Relaxed structures from a DFT study of F on N's site in YAl3N4 (Cm)

They can include metastable forms and reference structures, such as a clean host or a free molecule. Learned potentials proposed many of the starting structures, and made any amorphous part.

A periodic cell (Al27FN35Y9), relaxed in HSE06:
72
Lattice="0 -9.8123 0 9.1326 0 5.0285 -8.6343 -4.9061 5.0669" pbc="T T T"
N 0.094 -8.202 1.327
N 0.079 -1.616 1.321
N 0.151 -4.907 1.367
Al 1.751 -8.122 2.132
Al 1.85 -4.902 2.124
Al 1.763 -1.659 2.089
F 2.698 -9.77 2.545
Al -1.35 -8.181 2.485
Al -1.361 -4.907 2.456
Al -1.354 -1.636 2.485
N 4.739 -4.907 3.43
N -1.244 -9.814 3.464
N 4.882 -8.137 3.499
N -1.272 -6.532 3.459
N -1.274 -3.281 3.46
N 4.879 -1.676 3.495
N -4.654 -9.814 3.945
N -4.656 -6.547 3.867
N -4.67 -3.281 3.877
N 1.209 -1.661 3.946
N 1.2 -8.131 3.972
N 1.267 -4.9 3.976
Al -5.668 -4.926 4.289
Al -5.529 -11.474 4.421
Al -5.529 -8.154 4.421
Al 0.36 -9.809 4.48
Al 0.349 -6.528 4.481
Al 6.356 -4.905 4.461
Al 0.353 -3.269 4.471
Al 6.416 -8.073 4.589
Al 6.416 -1.738 4.59
Y 3.209 -8.211 4.912
Y 3.207 -1.608 4.909
Y 3.218 -4.91 5.029
Y -8.563 -11.438 5.071
Y -2.738 -9.815 5.056
Y -8.564 -8.19 5.067
Y -2.786 -6.516 5.057
Y -2.791 -3.299 5.058
N 3.36 -9.818 6.307
N 3.38 -6.61 6.285
N 3.378 -3.209 6.283
N -2.558 -11.462 6.381
N -2.558 -8.167 6.38
N -2.374 -4.907 6.365
N 0.1 -9.813 6.497
N 6.057 -8.181 6.52
N 0.123 -6.589 6.473
N 6.019 -4.908 6.462
N 0.128 -3.219 6.468
N 6.051 -1.639 6.527
N -5.819 -11.477 6.565
N -5.816 -8.149 6.558
Al -0.847 -11.442 7.122
Al 5.049 -9.816 7.1
Al -0.848 -8.182 7.123
Al 5.064 -6.562 7.075
Al -0.65 -4.904 7.073
Al 5.058 -3.259 7.079
Al 1.888 -9.817 7.441
Al 1.879 -6.6 7.375
Al 1.881 -3.221 7.376
Al -3.998 -11.456 7.531
Al -3.999 -8.172 7.528
Al -3.214 -4.906 7.946
N 1.873 -4.91 8.196
N 1.998 -11.444 8.439
N 1.999 -8.19 8.436
N -1.344 -11.411 9.023
N -1.345 -8.211 9.022
N -1.478 -4.904 8.978
Y 0.591 -4.91 10.037

A periodic cell (Al27FN35Y9, charge +1, net moment 1 μB), relaxed in HSE06:
72
Lattice="0 -9.8123 0 9.1326 0 5.0285 -8.6343 -4.9061 5.0669" pbc="T T T"
N 0.099 -8.207 1.311
N 0.099 -1.606 1.311
N 0.149 -4.906 1.362
Al 1.841 -4.905 2.121
F 2.495 -9.806 2.182
Al 1.706 -8.067 2.174
Al 1.707 -1.74 2.171
Al -1.35 -8.187 2.476
Al -1.354 -4.908 2.457
Al -1.351 -1.629 2.476
N 4.717 -4.908 3.425
N -1.236 -9.814 3.46
N 4.832 -8.154 3.488
N -1.26 -6.542 3.45
N -1.262 -3.273 3.452
N 4.833 -1.663 3.488
N -4.659 -6.54 3.874
N -4.664 -3.271 3.874
N -4.656 -9.81 3.962
N 1.22 -8.144 3.992
N 1.261 -4.904 3.977
N 1.221 -1.663 3.989
Al -5.606 -4.908 4.09
Al -5.542 -11.464 4.427
Al -5.54 -8.159 4.427
Al 0.358 -9.811 4.497
Al 0.35 -6.53 4.487
Al 6.335 -4.905 4.456
Al 0.349 -3.279 4.488
Al 6.382 -8.072 4.576
Al 6.384 -1.74 4.578
Y 3.214 -8.201 4.964
Y -2.775 -6.527 5.049
Y 3.208 -4.907 5.029
Y 3.214 -1.613 4.962
Y -8.589 -11.431 5.064
Y -2.733 -9.814 5.06
Y -8.588 -8.194 5.064
Y -2.78 -3.292 5.051
N 3.354 -9.814 6.34
N 3.373 -6.586 6.316
N 3.372 -3.227 6.314
N -2.576 -11.465 6.383
N -2.575 -8.165 6.384
N -2.404 -4.909 6.356
N 0.085 -9.812 6.504
N 6.047 -8.182 6.513
N 0.109 -6.584 6.476
N 6.019 -4.906 6.468
N 0.11 -3.228 6.476
N 6.047 -1.632 6.517
N -5.838 -11.486 6.562
N -5.838 -8.137 6.563
Al -0.868 -11.442 7.128
Al 5.047 -9.812 7.116
Al -0.868 -8.184 7.128
Al 5.076 -6.562 7.069
Al -0.686 -4.906 7.057
Al 5.074 -3.25 7.069
Al 1.854 -6.605 7.382
Al 1.855 -3.212 7.382
Al -4.02 -11.46 7.526
Al 1.869 -9.815 7.455
Al -4.02 -8.169 7.526
Al -3.234 -4.908 7.94
N 1.868 -4.908 8.225
N 1.985 -11.445 8.446
N 1.986 -8.184 8.445
N -1.374 -11.417 9.021
N -1.373 -8.206 9.021
N -1.502 -4.905 8.97
Y 0.53 -4.907 10.015

A periodic cell (Al27FN35Y9, charge +2), relaxed in DD-RSH-CAM:
72
Lattice="0 -9.8123 0 9.1326 0 5.0285 -8.6343 -4.9061 5.0669" pbc="T T T"
N 0.101 -8.195 1.302
N 0.1 -1.618 1.305
N 0.161 -4.907 1.359
F 2.371 -9.814 1.798
Al 1.845 -4.905 2.118
Al 1.694 -8.053 2.173
Al 1.696 -1.756 2.173
Al -1.335 -8.179 2.477
Al -1.323 -4.904 2.465
Al -1.336 -1.63 2.479
N 4.717 -4.906 3.42
N -1.221 -9.81 3.453
N 4.803 -8.155 3.497
N -1.237 -6.542 3.457
N -1.239 -3.267 3.459
N 4.807 -1.657 3.499
Al -5.482 -4.905 3.79
N -4.639 -6.533 3.894
N -4.641 -3.277 3.894
N -4.635 -9.812 3.967
N 1.253 -8.162 3.984
N 1.279 -4.906 3.979
N 1.252 -1.648 3.984
Al -5.534 -11.452 4.432
Al -5.531 -8.172 4.433
Al 6.334 -4.907 4.443
Al 0.366 -9.812 4.495
Al 0.369 -6.533 4.482
Al 0.37 -3.28 4.482
Al 6.363 -8.065 4.567
Al 6.366 -1.751 4.57
Y 3.219 -8.179 5.009
Y 3.219 -4.907 5.027
Y 3.217 -1.638 5.007
Y -2.755 -13.094 5.058
Y -8.598 -11.429 5.063
Y -2.711 -9.812 5.062
Y -8.596 -8.197 5.063
Y -2.751 -6.537 5.058
N 3.365 -9.815 6.346
N -2.568 -11.464 6.387
N -2.567 -8.165 6.389
N 3.377 -6.545 6.369
N -2.428 -4.909 6.362
N 3.375 -3.269 6.369
N 0.093 -9.812 6.511
N 6.051 -8.181 6.512
N 0.126 -6.567 6.494
N 6.031 -4.906 6.484
N 0.125 -3.247 6.493
N 6.05 -1.632 6.514
N -5.841 -11.496 6.55
N -5.84 -8.128 6.551
Al -0.719 -4.907 7.046
Al -0.868 -11.442 7.134
Al 5.053 -9.812 7.123
Al -0.867 -8.184 7.136
Al 5.108 -6.576 7.062
Al 5.106 -3.236 7.062
Al 1.847 -6.604 7.422
Al 1.845 -3.207 7.421
Al -4.015 -11.463 7.523
Al 1.884 -9.811 7.463
Al -4.014 -8.161 7.524
Al -3.232 -4.906 7.959
N 1.896 -4.905 8.364
N 1.995 -11.438 8.458
N 1.998 -8.184 8.458
N -1.381 -11.421 9.022
N -1.379 -8.206 9.024
N -1.528 -4.907 8.973
Y 0.448 -4.908 10.037

A periodic cell (Al27FN35Y9), relaxed in DD-RSH-CAM:
72
Lattice="0 -9.8123 0 9.1326 0 5.0285 -8.6343 -4.9061 5.0669" pbc="T T T"
N 0.094 -8.199 1.33
N 0.08 -1.617 1.324
N 0.15 -4.908 1.362
Al 1.842 -4.904 2.129
Al 1.752 -1.664 2.11
Al 1.74 -8.123 2.15
F 2.627 -9.769 2.527
Al -1.349 -8.178 2.484
Al -1.354 -4.904 2.456
Al -1.354 -1.632 2.485
N 4.748 -4.906 3.433
N -1.247 -9.81 3.466
N 4.88 -8.14 3.501
N -1.274 -6.529 3.461
N -1.276 -3.277 3.462
N 4.878 -1.669 3.498
N -4.65 -9.816 3.944
N -4.647 -6.553 3.856
N -4.66 -3.277 3.867
N 1.195 -8.13 3.986
N 1.265 -4.903 3.981
N 1.206 -1.666 3.96
Al -5.656 -4.926 4.265
Al -5.527 -11.477 4.407
Al -5.525 -8.154 4.408
Al 0.353 -9.811 4.483
Al 0.342 -6.529 4.482
Al 6.362 -4.907 4.46
Al 0.349 -3.273 4.471
Al 6.415 -8.076 4.584
Al 6.415 -1.738 4.586
Y 3.206 -8.22 4.914
Y 3.206 -1.603 4.911
Y -8.528 -4.908 5.01
Y 3.219 -4.909 5.025
Y -8.563 -11.438 5.07
Y -2.738 -9.812 5.057
Y -8.562 -8.192 5.068
Y -2.789 -6.523 5.059
Y -2.792 -3.296 5.06
N 3.359 -9.818 6.308
N 3.38 -6.612 6.273
N 3.378 -3.208 6.273
N -2.557 -11.461 6.378
N -2.557 -8.167 6.38
N -2.37 -4.908 6.366
N 0.099 -9.813 6.504
N 6.056 -8.179 6.514
N 0.125 -6.586 6.476
N 6.022 -4.907 6.461
N 0.131 -3.224 6.47
N 6.051 -1.64 6.522
N -5.828 -11.481 6.581
N -5.824 -8.148 6.573
Al -0.849 -11.445 7.122
Al 5.047 -9.815 7.097
Al -0.85 -8.18 7.124
Al 5.061 -6.563 7.067
Al -0.652 -4.905 7.071
Al 5.056 -3.258 7.072
Al 1.891 -9.814 7.446
Al 1.885 -6.594 7.369
Al 1.886 -3.221 7.371
Al -3.989 -11.456 7.533
Al -3.99 -8.169 7.531
Al -3.19 -4.904 7.955
N 1.884 -4.907 8.193
N 1.999 -11.445 8.437
N 2.002 -8.183 8.435
N -1.342 -11.415 9.024
N -1.343 -8.21 9.024
N -1.466 -4.906 8.983

A periodic cell (Al27FN35Y9, charge +1, net moment 1 μB), relaxed in DD-RSH-CAM:
72
Lattice="0 -9.8123 0 9.1326 0 5.0285 -8.6343 -4.9061 5.0669" pbc="T T T"
N 0.096 -8.207 1.31
N 0.096 -1.606 1.31
N 0.147 -4.906 1.359
Al 1.835 -4.905 2.122
F 2.45 -9.806 2.189
Al 1.697 -8.072 2.178
Al 1.699 -1.736 2.175
Al -1.349 -8.188 2.477
Al -1.349 -4.908 2.459
Al -1.349 -1.63 2.477
N 4.723 -4.909 3.426
N -1.236 -9.814 3.462
N 4.836 -8.157 3.491
N -1.255 -6.543 3.453
N -1.257 -3.273 3.455
N 4.837 -1.66 3.491
N -4.654 -6.541 3.867
N -4.659 -3.269 3.868
N -4.657 -9.81 3.96
N 1.219 -8.143 3.993
N 1.26 -4.903 3.978
N 1.22 -1.663 3.991
Al -5.594 -4.907 4.074
Al -5.542 -11.465 4.42
Al -5.54 -8.157 4.42
Al 0.356 -9.81 4.497
Al 0.351 -6.531 4.487
Al 6.337 -4.905 4.454
Al 0.351 -3.277 4.487
Al 6.382 -8.071 4.575
Al 6.383 -1.741 4.577
Y 3.214 -8.2 4.964
Y -2.773 -6.526 5.049
Y 3.209 -4.907 5.023
Y 3.214 -1.614 4.962
Y -8.587 -11.432 5.064
Y -2.735 -9.814 5.062
Y -8.586 -8.193 5.064
Y -2.778 -3.293 5.051
N 3.354 -9.814 6.337
N 3.372 -6.584 6.314
N 3.371 -3.23 6.313
N -2.576 -11.466 6.383
N -2.575 -8.164 6.384
N -2.403 -4.909 6.359
N 0.083 -9.812 6.506
N 6.048 -8.182 6.513
N 0.11 -6.582 6.48
N 6.019 -4.906 6.47
N 0.112 -3.229 6.479
N 6.048 -1.631 6.516
N -5.843 -11.488 6.572
N -5.842 -8.134 6.572
Al -0.871 -11.442 7.128
Al 5.044 -9.812 7.113
Al -0.87 -8.182 7.128
Al 5.074 -6.564 7.064
Al -0.688 -4.906 7.052
Al 5.073 -3.248 7.064
Al 1.857 -6.602 7.383
Al 1.858 -3.215 7.383
Al -4.014 -11.462 7.53
Al 1.874 -9.815 7.454
Al -4.014 -8.167 7.53
Al -3.225 -4.908 7.943
N 1.876 -4.908 8.232
N 1.988 -11.446 8.444
N 1.989 -8.184 8.444
N -1.373 -11.418 9.022
N -1.372 -8.205 9.022
N -1.502 -4.905 8.968
Y 0.526 -4.907 10.016

A periodic cell (Al27FN35Y9, charge +2), relaxed in r2SCAN:
72
Lattice="0 -9.8123 0 9.1326 0 5.0285 -8.6343 -4.9061 5.0669" pbc="T T T"
N 0.111 -8.203 1.311
N 0.111 -1.61 1.31
N 0.163 -4.906 1.372
F 2.431 -9.812 1.772
Al 1.857 -4.904 2.113
Al 1.715 -8.051 2.165
Al 1.716 -1.757 2.165
Al -1.336 -8.185 2.479
Al -1.333 -4.907 2.467
Al -1.335 -1.63 2.478
N 4.717 -4.909 3.42
N -1.215 -9.814 3.453
N 4.795 -8.152 3.487
N -1.235 -6.546 3.452
N -1.236 -3.268 3.453
N 4.797 -1.666 3.486
Al -5.489 -4.906 3.805
N -4.648 -6.539 3.896
N -4.651 -3.269 3.896
N -4.641 -9.81 3.966
N 1.254 -8.162 3.978
N 1.276 -4.903 3.972
N 1.255 -1.645 3.978
Al -5.536 -11.448 4.442
Al -5.535 -8.174 4.441
Al 0.376 -9.811 4.497
Al 0.373 -6.532 4.484
Al 6.334 -4.905 4.451
Al 0.372 -3.277 4.485
Al 6.362 -8.066 4.567
Al 6.362 -1.745 4.567
Y 3.218 -8.178 5.013
Y 3.222 -4.905 5.032
Y 3.22 -1.636 5.011
Y -2.753 -13.093 5.054
Y -8.599 -11.426 5.063
Y -2.71 -9.814 5.065
Y -8.597 -8.197 5.063
Y -2.751 -6.539 5.053
N -2.567 -11.466 6.399
N 3.366 -9.814 6.362
N -2.566 -8.165 6.399
N 3.376 -6.546 6.385
N -2.432 -4.911 6.361
N 3.377 -3.266 6.385
N -5.828 -11.49 6.541
N 0.097 -9.813 6.505
N 6.054 -8.183 6.513
N -5.828 -8.132 6.541
N 0.121 -6.569 6.489
N 6.034 -4.905 6.484
N 0.122 -3.243 6.49
N 6.055 -1.627 6.514
Al -0.721 -4.907 7.049
Al -0.863 -11.439 7.134
Al 5.06 -9.812 7.127
Al -0.862 -8.187 7.134
Al 5.113 -6.575 7.065
Al 5.113 -3.235 7.066
Al 1.836 -6.605 7.426
Al 1.836 -3.211 7.426
Al -4.027 -11.46 7.522
Al 1.871 -9.815 7.466
Al -4.028 -8.171 7.521
Al -3.265 -4.908 7.948
N 1.885 -4.909 8.362
N 1.995 -11.442 8.456
N 1.996 -8.188 8.455
N -1.387 -11.419 9.017
N -1.385 -8.202 9.017
N -1.551 -4.904 8.96
Y 0.428 -4.906 10.03
